Relaxed structures: amorphous As6Ge5Se79Te10

A learned potential made each cell by melting and quenching, and DFT then relaxed it at 0 K.

A cell of the glass, with its volume free (As6Ge5Se79Te10), relaxed in r2SCAN+rVV10:
100
Lattice="14.6769 0 0 0 14.6769 0 0 0 14.6769" pbc="T T T"
Se 4.203 1.032 0.072
Se 11.939 1.7 0.329
Se 13.256 11.244 0.32
Ge 2.425 14.118 0.327
Se 9.971 10.461 0.513
Se 7.058 12.541 0.486
Ge 10.061 0.264 0.645
Se 8.026 1.478 0.722
Se 9.649 4.872 0.683
Se 2.732 7.344 0.869
As 10.216 8.121 0.947
Se 5.093 12.052 1.622
Se 0.078 4.856 1.668
Te 4.443 5.895 2.026
Se 4.325 2.207 2.088
Se 8.139 7.504 2.065
Se 9.044 3.14 2.176
Te 13.129 6.695 2.36
Se 0.557 9.985 2.415
Se 1.173 14.163 2.376
Se 10.404 13.631 2.619
As 13.344 11.537 2.763
Te 13.287 2.347 3.319
Se 5.444 0.822 3.613
Se 11.856 9.762 3.585
Se 0.093 8.113 3.738
Se 9.66 10.641 3.845
Se 2.633 12.977 3.781
Se 9.804 0.587 4.197
Se 3.322 5.227 4.219
Te 9.204 7.229 4.373
Te 10.225 4.707 4.674
Se 3.652 0.065 4.986
Se 0.505 2.442 5.03
Se 6.836 9.893 5.116
Se 11.752 1.402 5.213
Se 7.441 13.354 5.289
Se 8.112 3.411 5.453
Se 5.648 11.878 5.573
Se 4.293 6.666 5.828
Se 14.556 11.309 5.873
Te 0.356 4.742 6.081
As 9.041 10.223 6.161
Se 14.32 13.575 6.165
Se 2.696 8.322 6.39
Se 13.186 7.965 6.556
Se 8.691 12.419 7.059
Se 12.736 10.325 7.235
Se 4.622 2.083 7.43
Se 8.659 2.433 7.476
Se 1.692 13.975 7.546
Se 13.112 4.121 7.738
Se 10.231 6.706 8.126
Se 11.319 0.092 8.312
Se 5.731 7.354 8.499
Se 1.953 7.667 8.523
As 12.232 12.544 8.614
Se 0.922 1.229 8.671
Se 4.223 10.747 8.671
Te 4.76 14.418 8.687
As 12.361 7.681 8.776
Se 7.374 9.009 8.971
Se 7.959 3.979 9.121
Ge 3.012 2.329 9.157
Se 13.557 5.653 9.421
Ge 3.949 8.509 9.566
Te 0.978 11.599 9.771
Se 7.998 0.145 9.906
Se 8.863 7.478 9.928
Te 10.236 11.278 9.87
Se 2.655 4.485 10.176
Se 10.322 0.632 10.332
Te 10.142 4.389 10.37
Se 13.716 13.092 10.405
Se 4.356 12.016 10.646
Se 4.196 1.091 10.83
Se 13.482 2.416 11.537
Se 6.587 11.669 11.475
Se 0.19 7.924 11.644
Se 1.209 10.057 11.84
As 11.438 8.053 11.904
Se 11.516 10.466 11.911
Se 7.141 13.907 11.881
Se 4.089 8.535 11.953
Se 5.819 3.939 12.24
Se 9.221 2.843 12.292
Se 3.458 3.764 12.263
Se 6.309 7.725 12.285
Se 0.892 1.788 12.377
Se 12.77 4.365 12.71
Se 0.876 14.205 13.173
Se 9.646 7.307 13.371
Se 13.31 7.833 13.413
Se 6.148 5.807 13.606
Se 10.221 13.331 13.596
Ge 10.878 3.464 13.874
Se 12.578 13.256 14.04
Se 7.845 10.53 14.18
Se 1.268 5.799 14.544
Se 3.391 11.956 14.655

A cell of the glass, with its volume free (As6Ge5Se79Te10), relaxed in r2SCAN+rVV10:
100
Lattice="14.5732 0 0 0 14.5732 0 0 0 14.5732" pbc="T T T"
Te 7.634 0.123 0.1
Se 10.335 0.274 0.117
Se 7.885 8.467 0.162
Se 2.357 2.942 0.355
Se 6.936 4.752 0.389
Se 13.115 9.8 0.387
Se 3.399 4.966 1.029
Ge 5.834 9.129 1.139
Se 11.155 7.037 1.236
Se 13.452 13.326 1.429
Se 3.344 1.367 1.729
Se 14.401 11.131 1.781
Se 14.021 4.888 1.968
Ge 9.373 8.38 1.994
Se 6.081 11.292 2.085
Se 7.31 1.556 2.181
Se 10.921 2.583 2.389
Se 13.289 2.722 2.396
Se 10.022 10.626 2.518
Se 5.138 7.661 2.873
As 8.693 5.059 3.069
Se 3.186 8.946 3.239
Se 14.51 7.855 3.304
Se 2.474 12.612 3.405
Ge 4.247 11.057 3.561
Se 13.702 14.013 3.625
Te 11.979 7.269 3.739
Se 6.799 14.534 3.863
Se 2.129 1.639 3.962
Se 6.509 4.457 3.954
Se 8.71 7.292 4.058
As 11.781 10.282 4.153
Se 10.268 3.774 4.369
Se 8.803 13.466 4.377
Se 0.325 9.617 4.747
Se 3.414 14.472 4.702
Se 12.055 12.874 4.899
Se 0.153 5.03 5.408
Se 4.992 11.347 5.804
Te 10.032 0.593 5.897
Se 10.132 10.1 5.934
Se 6.675 9.734 5.996
Se 1.871 6.454 6.126
Se 6.489 4.562 6.311
Se 5.488 7.712 6.266
Se 13.627 1.664 6.521
Se 1.063 13.252 6.693
Se 6.165 2.282 6.769
Se 0.856 8.438 6.835
Te 12.243 7.034 7.011
Se 10.092 5.64 7.17
Se 13.757 3.838 7.285
Se 8.16 1.462 7.583
Te 13.865 11.713 7.719
Se 11.329 9.314 7.801
Se 0.838 0.688 7.877
Se 10.778 13.95 8.094
Se 5.477 13.146 8.21
Se 9.051 12.537 8.65
Te 4.667 7.832 8.68
As 3.439 11.987 8.869
Se 10.462 4.471 9.181
Se 1.802 4.351 9.463
Se 0.662 6.326 9.613
Se 8.398 7.715 9.579
Se 0.447 10.941 9.923
Se 2.649 13.932 10.054
Te 6.299 6.21 10.154
Se 5.993 14.305 10.19
Se 13.342 1.878 10.427
Ge 10.089 6.38 10.566
Se 4.144 10.601 10.735
Se 4.651 2.675 10.78
As 0.408 13.203 10.755
As 8.16 13.391 10.81
Se 8.969 1.102 10.907
Se 12.105 7.688 10.909
Te 7.147 10.373 11.053
Se 3.492 4.725 11.178
Se 13.472 5.797 11.2
Se 11.856 13.267 11.534
Se 0.808 1.84 11.707
Se 9.749 10.039 11.721
Se 11.944 2.701 12.101
Ge 10.747 0.64 12.4
As 4.386 12.405 12.453
Se 5.644 1.889 12.762
Se 9.971 5.806 12.86
Se 10.622 11.764 12.967
Te 8.326 3.837 13.067
Se 0.844 12.906 13.131
Se 14.525 9.105 13.217
Se 6.619 11.74 13.176
Se 0.196 0.609 13.581
Se 4.953 5.634 13.977
Se 4.182 9.013 13.973
Se 4.664 0.218 14.149
Se 14.056 5.269 14.127
Te 1.252 7.129 14.191
Se 3.168 11.114 14.168

A cell of the glass, with its volume free (As6Ge5Se79Te10), relaxed in r2SCAN+rVV10:
100
Lattice="14.6574 0 0 0 14.6574 0 0 0 14.6574" pbc="T T T"
Se 6.111 0.85 0.02
Se 7.951 5.318 0.023
Se 10.093 4.46 0.468
Se 5.017 6.843 0.488
Ge 9.537 10.179 0.664
Se 1.411 8.369 0.947
Se 1.446 11.994 0.994
Ge 6.601 8.52 1.123
Se 2.123 4.792 1.31
Te 10.002 14.026 1.331
Te 5.336 12.44 1.606
Ge 0.206 3.413 1.772
Se 10.261 8.294 1.897
Se 0.851 1.134 1.957
Se 8.611 11.978 1.983
Se 12.505 11.937 2.147
Se 9.843 2.895 2.19
As 1.176 10.17 2.525
Se 3.021 12.926 2.521
Se 13.65 6.381 2.601
Se 8.16 7.354 2.57
As 1.377 6.687 2.676
Se 5.963 10.21 2.733
Se 13.41 9.888 2.84
Se 5.304 0.735 3.433
Se 13.84 4.296 3.77
Se 4.92 3.01 4.044
Se 12.831 13.401 3.964
Se 10.258 3.948 4.274
Se 5.739 6.118 4.262
Se 2.651 3.493 4.423
Se 3.555 9.064 4.413
Se 13.845 1.518 5.121
Se 10.51 10.516 5.166
Se 6.663 14.544 5.155
Te 10.608 13.077 5.255
Se 8.3 3.372 5.507
Se 5.39 8.167 5.491
Se 1.633 8.534 5.764
Ge 7.367 5.536 5.939
Se 9.105 7.235 5.949
Se 12.598 9.91 6.083
Se 2.249 14.272 6.108
Se 5.365 12.982 6.352
Se 1.306 10.688 6.598
Se 2.386 3.413 6.749
Te 0.676 1.411 7.061
Te 11 1.456 7.053
Se 11.508 5.226 7.242
Se 7.51 10.195 7.429
As 4.158 0.051 7.52
Se 11.854 13.836 7.783
Te 5.711 3.047 7.928
Se 6.176 5.544 7.995
Se 8.781 8.253 8.017
Se 13.475 4.193 8.131
Se 0.19 6.104 8.126
Se 2.977 10.84 8.264
Se 12.528 10.231 8.396
Te 8.913 0.459 8.718
Se 9.838 4.437 8.724
Se 12.026 8.073 9.328
Se 14.542 13.025 9.385
Te 6.253 10.462 9.634
Se 3.56 13.698 9.628
Se 7.479 2.306 9.66
Se 4.818 8.349 9.658
Se 1.914 2.717 10.035
Se 14.214 7.276 10.016
Se 12.862 14.528 10.061
Se 1.819 10.394 10.309
Se 3.363 4.504 10.471
Se 9.453 5.882 10.493
Se 11.022 12.296 10.782
Te 3.745 1.133 11.078
Se 9.709 10.274 11.072
Se 12.216 3.5 11.249
Se 5.787 7.186 11.461
As 1.088 12.44 11.455
Se 11.444 8.897 11.698
Se 11.344 5.497 11.998
Se 4.596 11.527 12.111
Se 6.434 0.021 12.422
Se 11.22 1.771 12.511
Se 2.071 7.133 12.551
Se 2.653 4.885 12.713
Se 14.472 10.954 12.717
Se 6.79 12.407 12.705
Se 14.583 0.659 12.786
Se 7.067 4.002 12.918
As 11.929 12.577 13.023
Ge 4.249 7.91 13.139
Se 9.762 13.696 13.495
Se 7.788 9.358 13.907
Se 3.865 10.163 13.861
Se 5.262 2.918 13.971
Se 11.599 10.372 14.099
Te 1.988 0.967 14.308
As 12.848 1.459 14.295
Se 13.463 3.765 14.545

A cell of the glass, with its volume free (As6Ge5Se79Te10), relaxed in r2SCAN+rVV10:
100
Lattice="14.6188 0 0 0 14.6188 0 0 0 14.6188" pbc="T T T"
Se 3.106 8.523 0.032
Se 9.159 12.811 0.045
Se 5.011 3.931 0.147
Se 6.47 7.509 0.07
As 3.286 10.965 0.058
Se 10.551 5.405 0.503
Se 13.877 7.857 0.551
Se 6.062 13.801 0.571
Se 8.034 10.759 0.79
Se 1.61 4.96 0.878
Se 3.783 14.422 1.03
Se 14.568 14.29 1.276
Se 6.92 4.173 1.432
Se 0.118 12.012 1.6
Se 12.502 11.081 1.772
Se 4.89 11.035 1.898
Te 10.344 13.901 2.002
Se 6.901 6.515 2.097
Se 8.798 1.33 2.229
Se 2.611 3.226 2.166
Se 12.074 5.498 2.295
Se 10.184 8.586 2.598
As 8.841 10.597 3.012
Te 3.459 7.143 3.119
Se 3.833 14.293 3.341
As 3.213 11.887 3.438
Se 14.055 0.111 3.594
Se 13.85 2.417 3.641
Se 0.927 7.332 3.553
Se 6.878 9.395 3.824
Se 11.085 4.197 3.959
Se 0.722 9.514 4.309
Te 1.488 3.381 4.416
Ge 8.035 1.236 4.475
Se 6.1 2.657 4.479
Se 9.099 5.345 4.652
Ge 9.824 7.603 4.701
Se 4.095 5.588 5.027
Se 7.719 13.543 5.037
Se 12.656 11.83 5.142
Se 4.538 11.179 5.311
Se 11.21 0.455 5.488
Se 7.933 8.611 5.79
Se 1.22 12.895 5.834
Se 11.811 7.86 5.934
Se 9.634 2.128 6.034
Se 10.633 11.204 6.171
Ge 9.745 13.405 6.378
Se 0.49 9.301 6.673
Se 5.582 2.676 6.756
Se 4.065 0.744 6.873
Se 3.218 6.873 6.866
As 14.186 11.521 7.034
Se 3.218 12.278 6.991
Se 14.563 5.045 7.185
Se 0.26 1.227 7.257
As 11.339 5.94 7.31
Se 13.676 2.994 8.124
Te 6.631 14.033 8.076
Se 2.91 5.13 8.357
Se 5.997 11.748 8.584
Se 9.222 14.067 8.597
Te 2.407 1.099 8.727
Se 13.294 6.274 8.713
Se 12.311 13.654 8.801
Se 9.767 6.941 8.855
Se 5.148 4.909 9.222
Se 8.607 4.919 9.315
Se 12.938 9.757 9.707
Se 1.548 12.173 9.693
Se 10.231 3.345 9.874
Se 6.118 0.884 10.228
Se 1.877 8.341 10.167
Se 9.296 11.562 10.343
Ge 0.492 10.23 10.584
Te 11.845 12.026 10.577
Se 0.187 13.799 10.815
Se 12.864 1.939 11.179
Te 7.443 8.182 11.391
Te 5.071 6.019 11.521
Se 0.782 6.975 11.736
Se 4.383 13.036 11.849
As 6.65 13.816 11.842
Se 1.672 3.451 12.089
Te 11.411 4.096 12.078
Se 9.128 10.133 12.213
Se 2.823 1.449 12.529
Se 5.815 3.783 12.564
Se 9.862 0.524 12.689
Se 4.642 10.866 12.695
Se 12.196 0.416 12.784
Se 0.433 10.671 12.904
Se 1.204 14.401 12.881
Se 8.407 6.949 13.352
Se 6.686 0.846 13.643
Ge 0.958 8.466 13.606
Se 12.086 8.376 13.812
Se 0.285 3.777 13.956
Te 10.251 2.869 14.241
Se 11.632 10.723 14.297

A cell of the glass, with its volume free (As6Ge5Se79Te10), relaxed in r2SCAN+rVV10:
100
Lattice="14.6403 0 0 0 14.6403 0 0 0 14.6403" pbc="T T T"
Se 8.192 5.417 0.142
Se 1.446 5.313 0.15
Se 8.649 3.077 0.343
Se 9.114 12.008 0.441
Se 10.295 6.252 0.643
Se 2.805 1.123 0.73
Se 14.471 13.528 0.826
Se 10.304 13.948 1.059
Se 4.867 6.665 1.385
Se 12.1 1.997 1.67
Se 2.29 9.616 1.803
Te 12.385 12.695 1.932
Se 3.27 11.821 2.005
Se 12.552 9.041 2.157
Ge 10.058 3.127 2.278
Se 1.597 6.197 2.285
Te 1.175 2.113 2.379
Se 6.33 14.54 2.379
As 8.039 11.213 2.474
Se 5.828 3.608 2.727
Te 6.643 7.887 2.793
Se 10.386 5.407 2.871
Se 14.033 5.77 3.218
Se 10.479 8.769 3.18
Ge 6.937 1.742 3.74
Se 7.499 13.099 3.861
Se 9.938 10.937 3.951
Se 2.226 12.421 3.953
Se 9.284 1.995 4.205
Se 2.638 2.054 4.469
Te 4.109 4.115 4.522
Te 13.426 8.664 4.731
Se 13.108 0.088 4.789
Se 1.375 8.061 5.117
Te 5.476 8.033 5.242
Se 13.718 11.151 5.394
Se 14.146 5.111 5.523
Se 3.635 11.257 5.518
Se 11.139 13.689 5.534
Se 12.501 3.509 5.863
Se 6.388 1.463 6.031
Se 4.784 14.369 6
Se 6.486 5.918 6.338
Se 13.626 1.573 6.543
Se 10.246 6.208 6.605
Se 12.019 11.913 6.847
Te 2.191 9.632 6.881
Se 7.991 12.726 6.945
Ge 8.214 6.903 7.667
Se 7.923 9.282 7.699
Se 2.533 4.632 7.833
As 5.798 13.088 7.807
Se 9.217 2.464 8.381
Se 11.639 6.773 8.426
Se 0.817 12.378 8.428
Se 7.368 3.875 8.694
Se 3.982 6.226 8.76
Se 0.505 7.135 9.076
Se 9.744 9.766 9.15
Se 6.08 0.47 9.178
Se 2.836 2.715 9.152
Te 9.192 12.462 9.343
Se 13.635 3.821 9.486
As 8.382 0.595 9.67
Se 12.287 0.345 9.795
Se 8.076 5.835 9.818
Se 11.524 4.953 9.853
Se 1.002 14.17 9.938
Se 0.157 10.815 10.056
Se 3.34 14.237 10.208
As 2.426 6.96 10.498
Se 12.549 11.359 10.513
Se 3.174 9.293 10.607
Se 5.448 8.563 10.739
Se 13.785 7.939 10.814
Ge 13.181 2.114 11.097
As 1.863 3.589 11.22
As 12.379 13.468 11.712
Se 7.994 1.68 11.774
Te 8.615 9.306 11.849
Se 4.045 12.709 11.864
Se 10.15 12.741 11.972
Se 0.629 1.743 12.203
Se 3.986 2.909 12.224
Se 13.3 6.102 12.312
Se 5.285 6.907 12.403
Se 10.857 8.383 12.55
Se 11.465 2.61 12.691
Te 7.466 14.186 13.065
Se 0.167 12.245 13.441
Se 4.947 14.071 13.554
Se 14.147 10.076 13.92
Se 2.467 9.251 14.148
Se 11.751 10.015 14.139
Se 14.183 6.778 14.335
Ge 4.643 8.266 14.264
Se 5.997 10.186 14.414
Se 3.935 3.089 14.542
Se 7.971 8.915 14.457
Se 12.708 3.405 14.551

A cell of the glass, with its volume free (As6Ge5Se79Te10), relaxed in r2SCAN+rVV10:
100
Lattice="14.5934 0 0 0 14.5934 0 0 0 14.5934" pbc="T T T"
Se 8.938 4.879 0.241
Se 12.67 4.275 0.257
Se 8.818 8.712 0.521
Se 13.691 11.979 0.722
Te 3.986 12.896 0.726
Se 11.493 10.95 0.819
Se 5.342 4.254 0.912
Se 9.314 2.73 1.024
Se 1 6.792 1.061
Se 3.993 2.28 1.209
Te 7.942 12.574 1.222
Se 7.048 0.304 1.553
Se 5.161 9.84 1.554
Se 10.709 14.23 1.771
Ge 13.61 5.735 1.864
Te 6.823 7.878 1.854
Se 12.937 0.617 2.06
Se 1.888 13.785 2.06
Se 12.298 7.609 2.503
Se 1.892 10.18 2.687
Se 9.445 5.761 3.127
Se 5.346 -0.001 3.228
Te 10.875 10.663 3.202
Se 0.805 2.96 3.29
Ge 8.987 3.439 3.305
Se 10.057 13.201 3.693
Se 4.101 7.198 3.756
Se 14.41 10.477 3.758
Se 13.743 4.529 3.929
As 14.082 8.11 4.046
Se 6.779 3.217 4.15
Se 2.454 13.986 4.341
Ge 3.375 9.401 4.397
Se 10.42 2.105 4.657
Se 6.712 13.912 4.995
Se 4.818 11.077 5.288
Se 1.7 2.513 5.395
Se 3.852 3.559 5.374
Se 9.776 5.836 5.512
Te 2.316 6.407 5.456
Ge 7.144 1.55 5.795
As 9.265 8.145 5.769
Se 2.772 12.125 5.789
Se 12.899 8.24 6.146
Se 2.085 8.791 6.349
Se 6.892 8.332 6.411
Se 9.303 1.887 6.749
Se 13.106 13.824 6.669
Te 12.939 2.202 6.986
Se 9.013 12.646 6.957
Se 3.846 5.174 7.106
Se 13.994 6.495 7.344
Se 5.637 1.766 7.63
Se 12.539 4.607 7.799
Te 11.623 12.211 7.841
Se 10.034 8.139 8.07
Se 0.525 1.603 8.378
Ge 7.725 8.261 8.617
Se 8.003 4.671 8.675
Se 7.706 13.145 8.777
Se 7.38 0.94 9.026
Se 3.487 13.396 8.959
Se 1.21 3.683 9.151
Se 3.718 8.13 9.499
Se 14.002 9.459 9.467
Se 6.864 6.377 9.828
Se 9.939 4.391 9.96
Se 2.627 10.131 9.981
Se 4.526 11.609 10.066
Se 7.456 10.091 10.167
Se 11.27 12.66 10.218
Te 12.873 7.241 10.395
Se 3.164 0.447 10.566
As 9.985 0.801 10.72
Se 12.401 0.872 10.884
Se 9.432 9.516 11.316
As 0.481 3.23 11.422
Se 14.024 10.776 11.381
Se 12.663 3.218 11.475
Se 3.726 7.087 11.641
Se 9.322 2.936 11.715
Se 1.382 14.125 11.936
Se 0.77 5.538 12.01
Se 4.167 3.365 12.228
Se 7.114 13.977 12.393
Te 8.666 7.581 12.782
Se 12.612 8.149 12.75
Se 5.189 8.448 12.883
Se 9.417 14.367 12.851
Se 0.15 9.153 12.967
Se 6.176 3.903 13.341
Se 13.305 13.286 13.492
As 4.157 1.268 13.585
Se 6.761 11.97 13.551
Se 1.744 1.036 13.732
Se 2.795 11.288 13.753
Se 11.103 5.705 13.901
Te 2.171 5.096 14.141
Se 12.845 1.028 14.413
As 3.523 9.062 14.519
